Relaxed crystal structures

TbCu3Fe4O12 (Im-3), relaxed in r2SCAN+U:
{"group": "Im-3", "cell": {"a": 7.366}, "sites": [["Tb", "2a", 0, 0, 0], ["Cu", "6b", 0, 0.5, 0.5], ["Fe", "8c", 0.25, 0.25, 0.25], ["O", "24g", 0, 0.1649, 0.3086]]}

LaNd3Fe4O12 (Pm), relaxed in r2SCAN+U:
{"group": "Pm", "cell": {"a": 5.61, "b": 7.809, "c": 5.486, "beta": 89.92}, "sites": [["La", "1a", 0.04, 0, 0.991], ["Nd", "1a", 0.5483, 0, 0.5119], ["Nd", "1b", 0.4502, 0.5, 0.4882], ["Nd", "1b", 0.9474, 0.5, 0.0126], ["Fe", "2c", -0.0003, 0.2516, 0.5007], ["Fe", "2c", 0.4972, 0.2511, -0.0008], ["O", "1a", 0.4803, 0, 0.0868], ["O", "1a", 0.9758, 0, 0.4221], ["O", "1b", 0.0239, 0.5, 0.5884], ["O", "1b", 0.522, 0.5, 0.9129], ["O", "2c", 0.294, 0.2058, 0.7048], ["O", "2c", 0.7885, 0.2072, 0.789], ["O", "2c", 0.709, 0.2968, 0.2895], ["O", "2c", 0.2075, 0.298, 0.2083]]}

LaBi3Fe4O12 (R3c), relaxed in r2SCAN+U:
{"group": "R3c", "cell": {"a": 11.173, "c": 13.784}, "sites": [["La", "6a", 0, 0, 0.992], ["Bi", "18b", 0.5058, 0.0045, 0.0145], ["Fe", "6a", 0, 0, 0.2302], ["Fe", "18b", 0.4992, -0.0031, 0.2375], ["O", "18b", 0.7801, 0.9905, 0.9686], ["O", "18b", 0.276, 0.9902, 0.9685], ["O", "18b", 0.7827, 0.4938, 0.9717], ["O", "18b", 0.2825, 0.4942, 0.9723]]}

Ba3Fe4WO12 (P312), relaxed in r2SCAN+U:
{"group": "P312", "cell": {"a": 5.612, "c": 12.96}, "sites": [["Ba", "1a", 0, 0, 0], ["Ba", "2g", 0, 0, 0.3343], ["W", "1f", "2/3", "1/3", 0.5], ["Fe", "2h", "1/3", "2/3", 0.1404], ["Fe", "2i", "2/3", "1/3", 0.205], ["O", "1c", "1/3", "2/3", 0], ["O", "2i", "2/3", "1/3", 0.3486], ["O", "3k", 0.8491, 0.1509, 0.5], ["O", "6l", 0.3473, 0.0025, 0.1699]]}

Ac3BiFe4O12 (Pm), relaxed in r2SCAN+U:
{"group": "Pm", "cell": {"a": 5.636, "b": 7.951, "c": 5.664, "beta": 89.61}, "sites": [["Bi", "1a", 0.05, 0, 0.99], ["Ac", "1a", 0.481, 0, 0.4924], ["Ac", "1b", 0.4869, 0.5, 0.485], ["Ac", "1b", 0.9933, 0.5, -0.007], ["Fe", "2c", -0.0249, 0.2476, 0.4868], ["Fe", "2c", 0.4907, 0.2529, -0.0094], ["O", "1a", 0.4402, 0, 0.043], ["O", "1a", -0.0189, 0, 0.4227], ["O", "1b", 0.9903, 0.5, 0.5447], ["O", "1b", 0.4591, 0.5, 0.9348], ["O", "2c", 0.2022, 0.2102, 0.7622], ["O", "2c", 0.6992, 0.232, 0.7138], ["O", "2c", 0.7362, 0.2846, 0.2277], ["O", "2c", 0.2414, 0.277, 0.2541]]}

LaAc3Fe4O12 (Im-3m), relaxed in r2SCAN+U:
{"group": "Im-3m", "cell": {"a": 7.931}, "sites": [["La", "2a", 0, 0, 0], ["Ac", "6b", 0, 0.5, 0.5], ["Fe", "8c", 0.25, 0.25, 0.25], ["O", "24h", 0, 0.2486, 0.2486]]}

LaAc3Fe4O12 (Im-3m), relaxed in HSE06:
{"group": "Im-3m", "cell": {"a": 7.9}, "sites": [["La", "2a", 0, 0, 0], ["Ac", "6b", 0, 0.5, 0.5], ["Fe", "8c", 0.25, 0.25, 0.25], ["O", "24h", 0, 0.2487, 0.2487]]}

LaAc3Fe4O12 (R-3c), relaxed in r2SCAN+U:
{"group": "R-3c", "cell": {"a": 11.292, "c": 13.661}, "sites": [["La", "6a", 0, 0, 0.25], ["Ac", "18e", 0.4996, 0, 0.25], ["Fe", "6b", 0, 0, 0], ["Fe", "18d", 0.5, 0, 0], ["O", "18e", 0.7798, 0, 0.25], ["O", "18e", 0.2755, 0, 0.25], ["O", "36f", 0.7742, 0.4997, 0.2495]]}

LaAc3Fe4O12 (Pmc21), relaxed in r2SCAN+U:
{"group": "Pmc2_1", "cell": {"a": 15.878, "b": 5.646, "c": 5.616}, "sites": [["La", "2a", 0, 0.7462, 0.03], ["Ac", "4c", 0.2494, 0.2467, 0.4889], ["Ac", "2b", 0.5, 0.7475, -0.0048], ["Fe", "4c", 0.1223, 0.2478, 0.0039], ["Fe", "4c", 0.3743, 0.2505, -0.0054], ["O", "2a", 0, 0.8243, 0.4856], ["O", "4c", 0.248, 0.3049, 0.0025], ["O", "2b", 0.5, 0.8017, 0.4961], ["O", "4c", 0.1047, 0.4723, 0.2807], ["O", "4c", 0.1391, 0.0263, 0.7249], ["O", "4c", 0.3885, 0.5005, 0.245], ["O", "4c", 0.3607, 0.0012, 0.7443]]}
